Relaxed structures from a DFT study of a vacancy of O in HfO2 (Pca21)

They can include metastable forms and reference structures, such as a clean host or a free molecule. Learned potentials proposed many of the starting structures, and made any amorphous part.

A periodic cell (Hf48O95, charge +2), relaxed in HSE06:
143
Lattice="-5.245 -10.0681 5.0615 -5.245 5.0341 -10.1229 5.245 -5.0341 -10.1229" pbc="T T T"
Hf -0.161 -1.169 -17.713
O -1.415 -4.842 -16.443
O -1.379 0.233 -16.442
O -0.706 -2.15 -15.9
Hf -2.481 -6.22 -15.176
Hf 0.146 -3.857 -15.179
Hf -2.421 -1.128 -15.178
O -4.004 -5.254 -13.899
O -1.281 -4.842 -13.917
O -3.83 -0.184 -13.923
O -1.21 0.186 -13.901
O -4.52 -8.004 -13.417
O -1.956 -7.206 -13.375
O -4.54 -2.871 -13.402
O 0.697 -2.87 -13.378
O -1.926 -2.169 -13.377
Hf -2.783 -8.943 -12.667
Hf -0.202 -6.225 -12.654
Hf 2.434 -3.903 -12.674
Hf -2.802 -3.853 -12.647
Hf -0.174 -1.192 -12.625
Hf -2.785 1.185 -12.633
Hf -5.207 -6.446 -12.404
O -4.005 -10.255 -11.367
O 1.199 -5.252 -11.393
O 3.825 -4.871 -11.392
O -1.408 -4.846 -11.382
O -4.036 -0.186 -11.386
O -1.399 0.194 -11.37
O -1.425 -9.862 -11.317
O -3.983 -5.171 -11.336
O -3.465 -7.764 -10.995
O 1.897 -2.909 -10.89
O -3.332 -2.818 -10.866
O -6.006 -2.208 -10.896
O -0.704 -2.185 -10.851
O -0.736 -7.224 -10.838
O -3.328 2.166 -10.835
O -5.974 -7.23 -10.704
Hf -2.452 -11.268 -10.07
Hf -5.041 -8.946 -10.063
Hf 0.161 -8.896 -10.072
Hf -2.438 -6.204 -10.1
Hf 2.784 -6.215 -10.113
Hf 0.157 -3.883 -10.14
Hf -5.054 -3.817 -10.12
Hf -2.426 -1.162 -10.103
Hf -5.059 1.181 -10.109
O 1.411 -5.181 -8.857
O -6.473 -4.834 -8.944
O -1.207 -4.835 -8.852
O 4.016 -4.824 -8.855
O -6.445 0.184 -8.853
O -3.817 -10.244 -8.823
O -3.838 -5.219 -8.841
O -3.8 -0.175 -8.848
O -1.128 0.162 -8.836
O -1.196 -9.885 -8.716
O 0.823 -2.749 -8.415
O -1.918 -12.259 -8.282
O -4.492 -7.904 -8.297
O 0.73 -7.876 -8.3
O -7.18 -7.182 -8.296
O -1.901 -7.224 -8.325
O 3.341 -7.192 -8.311
O -4.529 -2.842 -8.337
O -7.155 -2.171 -8.308
O -1.883 -2.187 -8.305
O -4.547 2.161 -8.288
Hf 2.483 -8.895 -7.612
Hf -5.414 -6.212 -7.609
Hf -0.155 -6.188 -7.599
Hf -8.038 -3.863 -7.601
Hf -2.797 -3.858 -7.582
Hf 2.478 -3.824 -7.6
Hf -5.411 -1.174 -7.565
Hf -2.79 1.189 -7.568
Hf -0.158 -11.286 -7.517
Hf -2.768 -8.889 -7.505
Hf -0.163 -1.189 -7.548
O -6.64 -4.843 -6.354
O -4.025 -10.279 -6.296
O 1.237 -10.229 -6.324
O -9.263 -5.245 -6.34
O -4.03 -5.219 -6.324
O 1.248 -5.183 -6.347
O -1.397 -4.826 -6.326
O -4.042 -0.181 -6.318
O -1.428 0.183 -6.308
O -1.397 -9.858 -6.005
O -0.738 -12.285 -5.781
O -3.334 -7.862 -5.788
O 1.934 -7.864 -5.802
O -5.938 -7.212 -5.79
O -0.692 -7.173 -5.821
O -8.597 -2.859 -5.806
O -3.353 -2.856 -5.794
O 1.899 -2.818 -5.824
O -5.974 -2.17 -5.768
O -0.716 -2.18 -5.786
O -3.338 2.171 -5.759
Hf 0.171 -13.976 -5.091
Hf 0.289 -8.785 -5.106
Hf -7.682 -6.224 -5.075
Hf -2.449 -6.188 -5.067
Hf -5.077 -3.861 -5.059
Hf -2.478 -1.184 -5.057
Hf -2.517 -11.374 -5.044
Hf -5.036 -8.876 -5.033
Hf 0.172 -3.863 -5.049
O -3.61 -10.118 -3.783
O -9.084 -5.277 -3.805
O -3.831 -5.228 -3.782
O -1.214 -4.877 -3.789
O -6.471 -4.84 -3.787
O -3.881 -0.21 -3.803
O -1.245 0.168 -3.783
O -1.849 -7.326 -3.347
O -7.162 -7.207 -3.252
O 0.705 -2.872 -3.255
O -1.927 -2.191 -3.257
O -1.777 -12.111 -3.239
O -4.561 -7.849 -3.217
O -4.558 -2.874 -3.242
Hf -5.44 -6.181 -2.5
Hf -0.16 -6.196 -2.523
Hf -2.81 -3.857 -2.508
Hf -0.179 -1.199 -2.522
Hf -2.87 -8.763 -2.384
O -1.361 -9.938 -1.511
O -1.408 -4.856 -1.265
O -4.062 -10.218 -1.238
O -4.043 -5.224 -1.241
O -5.971 -7.204 -0.705
O -3.343 -2.876 -0.695
O -0.712 -2.181 -0.716
O -3.371 -7.873 -0.632
Hf -2.477 -11.214 -0.017
Hf -5.135 -8.896 0.046
Hf -2.45 -6.171 0.036
O -3.854 -10.256 1.264
O -3.827 -5.215 1.284
O -4.559 -7.902 1.84

A periodic cell (Hf48O95, charge +1, net moment 1 μB), relaxed in HSE06:
143
Lattice="-5.245 -10.0681 5.0615 -5.245 5.0341 -10.1229 5.245 -5.0341 -10.1229" pbc="T T T"
Hf -0.152 -1.188 -17.716
O -1.435 -4.858 -16.43
O -1.384 0.174 -16.449
O -0.636 -2.187 -15.902
Hf -2.477 -6.226 -15.173
Hf -2.442 -1.173 -15.176
Hf 0.08 -3.899 -15.126
O -3.844 -5.226 -13.91
O -1.233 -4.863 -13.898
O -3.825 -0.192 -13.922
O -1.207 0.183 -13.917
O -4.538 -7.902 -13.367
O -1.917 -7.217 -13.367
O -4.539 -2.86 -13.371
O 0.735 -2.84 -13.429
O -1.895 -2.194 -13.388
Hf -2.792 -8.896 -12.651
Hf 2.452 -3.858 -12.655
Hf -5.423 -6.212 -12.646
Hf -0.17 -6.229 -12.628
Hf -2.808 -3.863 -12.639
Hf -0.163 -1.17 -12.649
Hf -2.792 1.176 -12.646
O -3.984 -10.315 -11.366
O -1.381 -9.854 -11.38
O -4.039 -5.228 -11.38
O 1.216 -5.219 -11.39
O -1.415 -4.85 -11.383
O 3.838 -4.846 -11.389
O -4.034 -0.189 -11.39
O -1.406 0.182 -11.391
O 1.908 -2.854 -10.862
O -0.707 -2.183 -10.859
O -3.325 -7.914 -10.838
O -5.953 -7.212 -10.837
O -0.702 -7.198 -10.826
O -3.339 -2.867 -10.846
O -5.964 -2.179 -10.844
O -3.323 2.16 -10.825
Hf -2.411 -11.152 -10.081
Hf -5.069 -8.893 -10.114
Hf 0.195 -8.88 -10.117
Hf -2.459 -6.209 -10.112
Hf 2.8 -6.204 -10.114
Hf -5.086 -3.862 -10.113
Hf 0.17 -3.866 -10.118
Hf -2.449 -1.194 -10.14
Hf -5.078 1.171 -10.119
O -1.216 -9.882 -8.864
O -3.84 -5.216 -8.852
O 1.412 -5.222 -8.857
O 4.032 -4.851 -8.857
O -6.468 -4.844 -8.853
O -1.217 -4.845 -8.855
O -3.833 -0.216 -8.868
O -1.218 0.186 -8.867
O -3.831 -10.234 -8.837
O -6.45 0.187 -8.841
O -1.914 -12.238 -8.329
O -4.545 -7.886 -8.311
O 0.71 -7.893 -8.305
O -7.166 -7.201 -8.302
O -1.917 -7.202 -8.305
O 3.346 -7.212 -8.306
O -4.545 -2.855 -8.31
O 0.712 -2.864 -8.314
O -7.154 -2.166 -8.296
O -1.911 -2.169 -8.321
O -4.507 2.157 -8.29
Hf -2.754 1.126 -7.679
Hf -0.165 -11.247 -7.572
Hf -2.8 -8.87 -7.565
Hf 2.451 -8.891 -7.581
Hf -5.417 -6.2 -7.583
Hf -0.169 -6.202 -7.585
Hf -8.041 -3.863 -7.592
Hf -2.796 -3.852 -7.59
Hf 2.46 -3.866 -7.584
Hf -5.415 -1.17 -7.57
Hf -0.163 -1.188 -7.585
O 1.205 -10.254 -6.317
O -4.035 -10.249 -6.318
O -1.413 -9.88 -6.328
O -9.273 -5.226 -6.326
O -4.027 -5.206 -6.32
O 1.223 -5.223 -6.325
O -6.651 -4.831 -6.321
O -1.406 -4.832 -6.321
O -4.029 -0.026 -6.326
O -1.432 0.201 -6.33
O -0.708 -12.244 -5.782
O -3.334 -7.885 -5.774
O 1.934 -7.896 -5.772
O -5.952 -7.199 -5.779
O -0.705 -7.202 -5.78
O -8.578 -2.868 -5.784
O 1.918 -2.864 -5.782
O -3.349 -2.814 -5.804
O -0.705 -2.162 -5.775
O -5.938 -2.145 -5.759
Hf 0.164 -13.934 -5.055
Hf -2.456 -11.242 -5.055
Hf -5.072 -8.885 -5.059
Hf 0.167 -8.889 -5.051
Hf -7.699 -6.206 -5.061
Hf -2.447 -6.198 -5.053
Hf -5.076 -3.854 -5.053
Hf 0.175 -3.859 -5.056
Hf -2.449 -1.165 -5.047
O -3.841 -10.254 -3.791
O -1.218 -9.879 -3.794
O -9.085 -5.224 -3.792
O -3.836 -5.217 -3.794
O -6.46 -4.852 -3.792
O -1.211 -4.845 -3.789
O -3.855 -0.193 -3.797
O -1.221 0.191 -3.795
O -1.917 -12.245 -3.253
O -1.918 -2.171 -3.254
O -4.549 -7.896 -3.247
O -7.17 -7.203 -3.247
O -1.921 -7.205 -3.249
O -4.538 -2.87 -3.239
O 0.706 -2.865 -3.245
Hf -2.799 -8.891 -2.523
Hf -5.42 -6.208 -2.528
Hf -0.174 -6.212 -2.523
Hf -2.788 -3.864 -2.523
Hf -0.169 -1.177 -2.526
O -4.043 -10.251 -1.261
O -1.42 -9.884 -1.261
O -4.032 -5.233 -1.257
O -1.408 -4.845 -1.253
O -3.359 -7.882 -0.718
O -6.053 -7.238 -0.739
O -3.323 -2.86 -0.718
O -0.699 -2.172 -0.714
Hf -2.457 -11.247 0.009
Hf -5.083 -8.892 0.004
Hf -2.451 -6.21 0.014
O -3.848 -10.255 1.264
O -3.836 -5.218 1.274
O -4.539 -7.89 1.803

A periodic cell (Hf48O95), relaxed in HSE06:
143
Lattice="-5.245 -10.0681 5.0615 -5.245 5.0341 -10.1229 5.245 -5.0341 -10.1229" pbc="T T T"
Hf -0.17 -1.174 -17.712
O -1.404 -4.846 -16.446
O -1.401 0.191 -16.449
O -0.703 -2.167 -15.901
Hf -2.452 -6.21 -15.175
Hf 0.174 -3.858 -15.18
Hf -2.45 -1.172 -15.177
O -3.84 -5.224 -13.917
O -1.217 -4.842 -13.917
O -3.839 -0.189 -13.916
O -1.218 0.193 -13.918
O -1.918 -7.205 -13.371
O -4.543 -2.866 -13.368
O 0.702 -2.862 -13.37
O -1.92 -2.169 -13.368
O -4.538 -7.909 -13.349
Hf -5.415 -6.213 -12.653
Hf -0.174 -6.204 -12.655
Hf -0.17 -1.172 -12.65
Hf -2.765 -8.916 -12.633
Hf -2.794 -3.86 -12.648
Hf 2.454 -3.847 -12.65
Hf -2.796 1.174 -12.649
O -4.016 -10.26 -11.386
O -4.028 -5.233 -11.385
O 1.211 -5.223 -11.385
O -1.408 -4.852 -11.384
O 3.839 -4.84 -11.387
O -4.039 -0.185 -11.387
O -1.412 0.188 -11.386
O -0.721 -7.234 -10.869
O -3.3 -7.926 -10.816
O -5.944 -7.202 -10.836
O -3.331 -2.867 -10.84
O 1.918 -2.863 -10.835
O -5.953 -2.173 -10.835
O -0.706 -2.173 -10.841
O -3.331 2.174 -10.842
Hf -2.466 -11.229 -10.16
Hf -5.072 -8.894 -10.118
Hf 0.188 -8.872 -10.105
Hf -2.454 -6.212 -10.115
Hf 2.797 -6.198 -10.119
Hf -5.075 -3.864 -10.117
Hf 0.17 -3.86 -10.117
Hf -2.452 -1.178 -10.118
Hf -5.082 1.174 -10.117
O -3.849 -10.254 -8.856
O -1.228 -9.878 -8.93
O -3.837 -5.224 -8.854
O 1.409 -5.223 -8.853
O -1.214 -4.851 -8.856
O 4.033 -4.846 -8.855
O -3.84 -0.192 -8.859
O -6.459 0.186 -8.853
O -1.215 0.177 -8.858
O -6.46 -4.844 -8.843
O -1.914 -12.232 -8.297
O -4.545 -7.891 -8.309
O 0.705 -7.896 -8.29
O -7.165 -7.201 -8.303
O -1.912 -7.206 -8.307
O 3.331 -7.205 -8.308
O -4.54 -2.865 -8.311
O 0.704 -2.866 -8.305
O -7.163 -2.173 -8.309
O -1.918 -2.175 -8.309
O -4.541 2.171 -8.315
Hf -0.18 -11.239 -7.609
Hf -2.802 -8.893 -7.601
Hf 2.457 -8.894 -7.579
Hf -5.418 -6.208 -7.577
Hf -0.171 -6.203 -7.577
Hf -8.039 -3.861 -7.576
Hf -2.795 -3.86 -7.585
Hf 2.453 -3.857 -7.586
Hf -5.414 -1.178 -7.585
Hf -0.169 -1.176 -7.586
Hf -2.798 1.168 -7.591
O -1.405 -9.875 -6.357
O -4.03 -10.255 -6.325
O 1.214 -10.258 -6.328
O -9.278 -5.219 -6.322
O -4.033 -5.219 -6.322
O 1.218 -5.219 -6.321
O -6.655 -4.844 -6.293
O -1.409 -4.845 -6.322
O -4.029 -0.197 -6.326
O -1.405 0.196 -6.324
O -0.697 -12.23 -5.778
O -3.329 -7.897 -5.782
O 1.922 -7.898 -5.771
O -5.95 -7.203 -5.771
O -0.703 -7.201 -5.77
O -8.572 -2.863 -5.773
O -3.331 -2.864 -5.777
O 1.92 -2.86 -5.777
O -5.951 -2.174 -5.778
O -0.706 -2.17 -5.779
O -3.331 2.161 -5.79
Hf -2.448 -11.239 -5.067
Hf -5.075 -8.893 -5.05
Hf 0.172 -8.895 -5.062
Hf -2.456 -6.209 -5.052
Hf 0.169 -3.857 -5.052
Hf -2.452 -1.173 -5.055
Hf 0.174 -13.918 -5.047
Hf -7.705 -6.22 -5.046
Hf -5.071 -3.857 -5.043
O -3.835 -10.264 -3.796
O -1.217 -9.88 -3.806
O -9.078 -5.224 -3.79
O -3.837 -5.22 -3.793
O -1.214 -4.845 -3.79
O -3.835 -0.182 -3.796
O -1.213 0.191 -3.795
O -6.46 -4.824 -3.719
O -1.916 -12.24 -3.253
O -7.161 -7.223 -3.262
O -4.529 -2.848 -3.257
O -4.549 -7.913 -3.237
O -1.922 -7.206 -3.246
O 0.706 -2.858 -3.25
O -1.914 -2.17 -3.25
Hf -2.798 -8.896 -2.529
Hf -5.435 -6.21 -2.503
Hf -0.175 -6.213 -2.524
Hf -2.799 -3.854 -2.526
Hf -0.171 -1.17 -2.524
O -4.03 -10.254 -1.261
O -1.408 -9.879 -1.262
O -4.081 -5.191 -1.265
O -1.428 -4.854 -1.26
O -3.339 -7.884 -0.725
O -5.957 -7.176 -0.7
O -3.317 -2.851 -0.717
O -0.703 -2.17 -0.72
Hf -2.451 -11.242 0.009
Hf -5.077 -8.888 0.006
Hf -2.455 -6.214 0.014
O -3.837 -10.249 1.267
O -3.834 -5.219 1.269
O -4.533 -7.892 1.811

A periodic cell (Hf48O95, charge +2), relaxed in DD-r2SCAN (21.2% exact exchange):
143
Lattice="-5.2256 -10.0338 5.043 -5.2256 5.0169 -10.086 5.2256 -5.0169 -10.086" pbc="T T T"
Hf -0.157 -1.16 -17.653
O -1.4 -4.817 -16.39
O -1.364 0.241 -16.389
O -0.695 -2.132 -15.835
Hf -2.47 -6.194 -15.127
Hf 0.148 -3.843 -15.13
Hf -2.411 -1.119 -15.129
O -3.997 -5.24 -13.854
O -1.282 -4.817 -13.873
O -3.822 -0.186 -13.879
O -1.211 0.196 -13.857
O -4.509 -7.983 -13.36
O -1.954 -7.171 -13.32
O -4.526 -2.865 -13.347
O 0.689 -2.865 -13.323
O -1.922 -2.15 -13.322
Hf -2.769 -8.911 -12.624
Hf -0.198 -6.199 -12.615
Hf 2.427 -3.889 -12.634
Hf -2.787 -3.837 -12.605
Hf -0.171 -1.181 -12.586
Hf -2.772 1.182 -12.593
Hf -5.19 -6.414 -12.373
O 1.205 -5.237 -11.359
O 3.821 -4.846 -11.358
O -4.01 -0.189 -11.351
O -3.981 -10.224 -11.331
O -1.41 -9.82 -11.283
O -3.959 -5.157 -11.303
O -1.394 -4.822 -11.348
O -1.384 0.203 -11.335
O -3.436 -7.749 -10.942
O -5.976 -2.189 -10.852
O -0.722 -7.189 -10.792
O 1.899 -2.904 -10.845
O -3.311 -2.813 -10.82
O -0.694 -2.167 -10.807
O -3.306 2.155 -10.789
O -5.94 -7.19 -10.661
Hf -2.427 -6.18 -10.068
Hf 2.775 -6.189 -10.082
Hf 0.158 -3.868 -10.11
Hf -5.036 -3.805 -10.094
Hf -2.417 -1.152 -10.072
Hf -5.039 1.178 -10.078
Hf -2.441 -11.224 -10.038
Hf -5.02 -8.911 -10.033
Hf 0.163 -8.865 -10.041
O -6.455 -4.807 -8.918
O -3.808 -10.211 -8.796
O -3.829 -5.203 -8.817
O 1.401 -5.166 -8.831
O -1.208 -4.809 -8.826
O 3.996 -4.8 -8.83
O -3.793 -0.177 -8.823
O -6.426 0.192 -8.827
O -1.132 0.173 -8.81
O -1.196 -9.843 -8.691
O 0.817 -2.743 -8.38
O -4.481 -7.881 -8.259
O 0.723 -7.853 -8.263
O -1.898 -7.188 -8.287
O 3.324 -7.157 -8.274
O -7.157 -7.147 -8.261
O -4.517 -2.836 -8.303
O -7.133 -2.152 -8.271
O -1.879 -2.167 -8.27
O -4.534 2.149 -8.251
O -1.916 -12.206 -8.245
Hf 2.476 -8.862 -7.588
Hf -5.391 -6.184 -7.588
Hf -0.152 -6.161 -7.577
Hf -8.005 -3.848 -7.58
Hf -2.784 -3.842 -7.562
Hf 2.471 -3.811 -7.579
Hf -0.155 -11.241 -7.494
Hf -2.756 -8.857 -7.482
Hf -5.387 -1.164 -7.545
Hf -0.156 -1.175 -7.53
Hf -2.776 1.186 -7.548
O -4.002 -10.246 -6.277
O 1.239 -10.194 -6.305
O -9.219 -5.229 -6.323
O -4.006 -5.203 -6.309
O 1.253 -5.167 -6.33
O -6.606 -4.816 -6.338
O -1.382 -4.799 -6.31
O -4.017 -0.183 -6.302
O -1.412 0.192 -6.292
O -1.387 -9.816 -5.989
O -0.727 -12.233 -5.753
O -3.316 -7.838 -5.762
O 1.935 -7.841 -5.774
O -5.908 -7.176 -5.764
O -0.681 -7.137 -5.794
O -8.557 -2.853 -5.779
O -3.332 -2.85 -5.768
O 1.901 -2.814 -5.797
O -0.703 -2.161 -5.761
O -5.943 -2.151 -5.741
O -3.316 2.159 -5.732
Hf 0.172 -13.927 -5.077
Hf 0.287 -8.753 -5.089
Hf -7.652 -6.197 -5.063
Hf -2.439 -6.161 -5.057
Hf -2.508 -11.332 -5.031
Hf -5.019 -8.842 -5.022
Hf -5.056 -3.847 -5.047
Hf 0.173 -3.847 -5.036
Hf -2.465 -1.174 -5.046
O -3.608 -10.088 -3.77
O -9.055 -5.26 -3.798
O -3.821 -5.213 -3.775
O -1.215 -4.851 -3.781
O -6.451 -4.815 -3.781
O -3.871 -0.212 -3.796
O -1.245 0.176 -3.777
O -1.844 -7.293 -3.334
O -1.776 -12.06 -3.223
O -4.548 -7.825 -3.2
O -7.139 -7.171 -3.234
O -4.545 -2.869 -3.224
O 0.699 -2.867 -3.237
O -1.923 -2.173 -3.241
Hf -5.417 -6.154 -2.497
Hf -0.157 -6.169 -2.521
Hf -2.796 -3.843 -2.505
Hf -0.175 -1.189 -2.519
Hf -2.858 -8.731 -2.38
O -1.345 -9.889 -1.512
O -1.393 -4.83 -1.267
O -4.037 -10.186 -1.237
O -4.017 -5.21 -1.242
O -5.939 -7.168 -0.696
O -3.321 -2.871 -0.686
O -0.7 -2.163 -0.707
O -3.348 -7.851 -0.624
Hf -2.466 -11.172 -0.021
Hf -5.114 -8.863 0.041
Hf -2.439 -6.144 0.031
O -3.845 -10.224 1.254
O -3.819 -5.201 1.275
O -4.546 -7.879 1.84

A periodic cell (Hf48O95), relaxed in DD-r2SCAN (21.2% exact exchange):
143
Lattice="-5.2256 -10.0338 5.043 -5.2256 5.0169 -10.086 5.2256 -5.0169 -10.086" pbc="T T T"
Hf -0.169 -1.169 -17.649
O -1.391 -4.825 -16.388
O -1.39 0.195 -16.391
O -0.694 -2.153 -15.832
Hf -2.444 -6.188 -15.122
Hf 0.173 -3.847 -15.127
Hf -2.443 -1.167 -15.123
O -3.834 -5.212 -13.869
O -1.22 -4.82 -13.869
O -3.833 -0.194 -13.867
O -1.222 0.197 -13.869
O -4.527 -7.89 -13.289
O -1.917 -7.174 -13.311
O -4.532 -2.864 -13.309
O 0.693 -2.86 -13.311
O -1.919 -2.154 -13.309
Hf -2.755 -8.888 -12.586
Hf -5.394 -6.19 -12.609
Hf -0.173 -6.181 -12.61
Hf -2.783 -3.849 -12.604
Hf 2.446 -3.836 -12.605
Hf -0.168 -1.167 -12.606
Hf -2.785 1.168 -12.604
O -3.996 -10.229 -11.347
O -4.006 -5.221 -11.346
O 1.214 -5.211 -11.345
O -1.396 -4.829 -11.344
O 3.832 -4.817 -11.347
O -4.016 -0.19 -11.348
O -1.399 0.193 -11.347
O -3.282 -7.905 -10.765
O -5.916 -7.17 -10.786
O -0.712 -7.201 -10.818
O -3.312 -2.865 -10.79
O 1.917 -2.861 -10.785
O -5.925 -2.158 -10.785
O -0.697 -2.158 -10.791
O -3.312 2.159 -10.792
Hf -2.457 -11.189 -10.124
Hf -5.056 -8.866 -10.083
Hf 0.186 -8.844 -10.07
Hf -2.446 -6.189 -10.08
Hf 2.786 -6.176 -10.083
Hf -5.057 -3.853 -10.081
Hf 0.169 -3.849 -10.082
Hf -2.444 -1.172 -10.083
Hf -5.064 1.168 -10.082
O -1.231 -9.838 -8.899
O -3.842 -10.225 -8.826
O -3.831 -5.212 -8.824
O 1.396 -5.211 -8.823
O -6.444 -4.822 -8.813
O -1.217 -4.829 -8.826
O 4.01 -4.824 -8.825
O -3.833 -0.197 -8.829
O -6.443 0.191 -8.823
O -1.219 0.182 -8.828
O -1.913 -12.183 -8.256
O -4.534 -7.872 -8.268
O 0.696 -7.878 -8.25
O -7.145 -7.17 -8.262
O -1.911 -7.174 -8.267
O 3.312 -7.173 -8.267
O -4.529 -2.863 -8.27
O 0.695 -2.864 -8.264
O -7.143 -2.159 -8.268
O -1.917 -2.16 -8.268
O -4.531 2.156 -8.274
Hf -0.178 -11.2 -7.582
Hf -2.791 -8.865 -7.575
Hf 2.449 -8.866 -7.553
Hf -5.397 -6.185 -7.551
Hf -0.17 -6.181 -7.551
Hf -8.008 -3.85 -7.55
Hf -2.784 -3.849 -7.559
Hf 2.445 -3.846 -7.56
Hf -5.394 -1.173 -7.56
Hf -0.168 -1.17 -7.56
Hf -2.787 1.161 -7.565
O -4.008 -10.226 -6.305
O 1.218 -10.229 -6.307
O -1.392 -9.835 -6.335
O -9.235 -5.208 -6.301
O -4.011 -5.208 -6.3
O 1.22 -5.207 -6.3
O -6.623 -4.823 -6.273
O -1.396 -4.823 -6.302
O -4.007 -0.202 -6.306
O -1.392 0.2 -6.304
O -3.31 -7.878 -5.75
O -3.313 2.146 -5.759
O -0.688 -12.182 -5.746
O 1.921 -7.879 -5.74
O -5.922 -7.172 -5.74
O -0.694 -7.169 -5.738
O -8.534 -2.861 -5.742
O -3.313 -2.862 -5.745
O 1.919 -2.858 -5.745
O -5.923 -2.16 -5.747
O -0.698 -2.155 -5.747
Hf -2.44 -11.199 -5.051
Hf 0.173 -13.874 -5.03
Hf -5.057 -8.866 -5.034
Hf 0.17 -8.867 -5.045
Hf -7.676 -6.197 -5.029
Hf -2.448 -6.187 -5.035
Hf -5.053 -3.846 -5.026
Hf 0.168 -3.846 -5.035
Hf -2.444 -1.167 -5.038
O -3.829 -10.235 -3.785
O -1.221 -9.841 -3.795
O -9.051 -5.213 -3.778
O -3.83 -5.209 -3.78
O -1.218 -4.823 -3.779
O -3.829 -0.187 -3.785
O -1.216 0.196 -3.784
O -6.442 -4.805 -3.709
O -1.915 -12.191 -3.23
O -4.538 -7.894 -3.216
O -7.141 -7.193 -3.241
O -1.921 -7.174 -3.223
O 0.697 -2.856 -3.227
O -4.518 -2.846 -3.235
O -1.914 -2.155 -3.227
Hf -2.787 -8.868 -2.521
Hf -5.414 -6.189 -2.496
Hf -0.174 -6.19 -2.517
Hf -2.787 -3.843 -2.518
Hf -0.169 -1.164 -2.517
O -4.008 -10.225 -1.258
O -1.396 -9.84 -1.26
O -4.057 -5.18 -1.261
O -1.414 -4.832 -1.258
O -3.32 -7.865 -0.712
O -5.929 -7.146 -0.688
O -3.298 -2.849 -0.704
O -0.695 -2.156 -0.706
Hf -2.443 -11.202 0.007
Hf -5.059 -8.86 0.004
Hf -2.448 -6.19 0.011
O -3.831 -10.22 1.26
O -3.827 -5.208 1.263
O -4.523 -7.874 1.815

A periodic cell (Hf48O95, charge +2), relaxed in r2SCAN:
143
Lattice="-5.2462 -10.0603 5.0588 -5.2462 5.0301 -10.1176 5.2462 -5.0301 -10.1176" pbc="T T T"
Hf -0.159 -1.164 -17.711
O -1.41 -4.828 -16.44
O -1.372 0.245 -16.438
O -0.698 -2.139 -15.884
Hf -2.479 -6.21 -15.176
Hf 0.149 -3.854 -15.179
Hf -2.418 -1.12 -15.178
O -4.007 -5.256 -13.897
O -1.282 -4.828 -13.915
O -3.833 -0.189 -13.921
O -1.212 0.197 -13.898
O -4.53 -8.004 -13.397
O -1.964 -7.19 -13.36
O -4.55 -2.876 -13.386
O 0.689 -2.872 -13.363
O -1.934 -2.157 -13.362
Hf -2.78 -8.936 -12.665
Hf -0.2 -6.216 -12.656
Hf 2.436 -3.899 -12.675
Hf -2.799 -3.85 -12.648
Hf -0.172 -1.185 -12.627
Hf -2.783 1.186 -12.636
Hf -5.218 -6.428 -12.416
O -4.001 -10.256 -11.366
O 1.206 -5.252 -11.393
O 3.832 -4.856 -11.391
O -1.404 -4.833 -11.382
O -4.03 -0.191 -11.384
O -1.395 0.206 -11.368
O -1.419 -9.845 -11.316
O -3.979 -5.174 -11.337
O -3.437 -7.779 -10.965
O 1.909 -2.91 -10.877
O -3.32 -2.821 -10.853
O -5.995 -2.193 -10.884
O -0.72 -7.207 -10.824
O -0.694 -2.173 -10.838
O -3.318 2.161 -10.823
O -5.956 -7.207 -10.694
Hf -2.45 -11.254 -10.072
Hf -5.037 -8.936 -10.067
Hf 0.164 -8.889 -10.075
Hf -2.435 -6.198 -10.102
Hf 2.787 -6.206 -10.116
Hf 0.159 -3.879 -10.144
Hf -5.053 -3.814 -10.128
Hf -2.426 -1.155 -10.106
Hf -5.058 1.181 -10.112
O 1.411 -5.182 -8.858
O -6.476 -4.818 -8.947
O -1.208 -4.819 -8.851
O 4.016 -4.811 -8.855
O -6.447 0.194 -8.854
O -3.819 -10.24 -8.822
O -3.84 -5.22 -8.843
O -3.804 -0.179 -8.849
O -1.133 0.176 -8.836
O -1.197 -9.867 -8.716
O 0.814 -2.754 -8.4
O -1.926 -12.238 -8.268
O -4.501 -7.902 -8.282
O 0.724 -7.874 -8.288
O -7.186 -7.167 -8.289
O -1.908 -7.206 -8.31
O 3.335 -7.177 -8.3
O -4.537 -2.844 -8.328
O -7.163 -2.159 -8.297
O -1.89 -2.172 -8.294
O -4.554 2.156 -8.277
Hf 2.485 -8.887 -7.615
Hf -5.413 -6.2 -7.617
Hf -0.153 -6.178 -7.602
Hf -8.037 -3.858 -7.606
Hf -2.795 -3.853 -7.589
Hf 2.48 -3.821 -7.605
Hf -5.409 -1.167 -7.571
Hf -0.158 -1.179 -7.556
Hf -2.787 1.189 -7.574
Hf -0.157 -11.271 -7.519
Hf -2.767 -8.88 -7.508
O -6.636 -4.827 -6.357
O -4.023 -10.274 -6.296
O 1.242 -10.224 -6.324
O -9.26 -5.245 -6.342
O -4.026 -5.218 -6.327
O 1.255 -5.182 -6.349
O -1.391 -4.808 -6.328
O -4.038 -0.185 -6.321
O -1.423 0.195 -6.31
O -1.395 -9.838 -6.007
O -0.724 -12.263 -5.768
O -3.326 -7.858 -5.778
O 1.944 -7.861 -5.792
O -5.93 -7.195 -5.783
O -0.681 -7.153 -5.809
O -8.587 -2.863 -5.794
O -3.343 -2.857 -5.785
O 1.914 -2.821 -5.811
O -5.965 -2.158 -5.759
O -0.703 -2.166 -5.778
O -3.328 2.165 -5.749
Hf 0.173 -13.965 -5.094
Hf 0.29 -8.776 -5.106
Hf -7.681 -6.212 -5.082
Hf -2.448 -6.175 -5.076
Hf -5.076 -3.857 -5.066
Hf 0.174 -3.857 -5.055
Hf -2.475 -1.177 -5.064
Hf -2.514 -11.358 -5.048
Hf -5.039 -8.866 -5.041
O -3.62 -10.116 -3.78
O -9.087 -5.276 -3.809
O -3.832 -5.228 -3.786
O -1.216 -4.859 -3.792
O -6.473 -4.825 -3.792
O -3.883 -0.215 -3.807
O -1.245 0.179 -3.786
O -1.856 -7.307 -3.342
O -1.789 -12.093 -3.233
O -4.571 -7.845 -3.211
O -7.17 -7.19 -3.244
O -4.565 -2.875 -3.234
O 0.699 -2.874 -3.246
O -1.933 -2.178 -3.25
Hf -5.439 -6.169 -2.508
Hf -0.158 -6.183 -2.532
Hf -2.808 -3.852 -2.516
Hf -0.176 -1.192 -2.529
Hf -2.872 -8.751 -2.391
O -1.357 -9.914 -1.52
O -1.402 -4.84 -1.27
O -4.058 -10.215 -1.241
O -4.036 -5.226 -1.245
O -5.96 -7.188 -0.697
O -3.332 -2.878 -0.688
O -0.701 -2.169 -0.709
O -3.359 -7.872 -0.625
Hf -2.475 -11.199 -0.027
Hf -5.135 -8.888 0.038
Hf -2.447 -6.16 0.027
O -3.855 -10.253 1.258
O -3.829 -5.217 1.28
O -4.566 -7.9 1.846
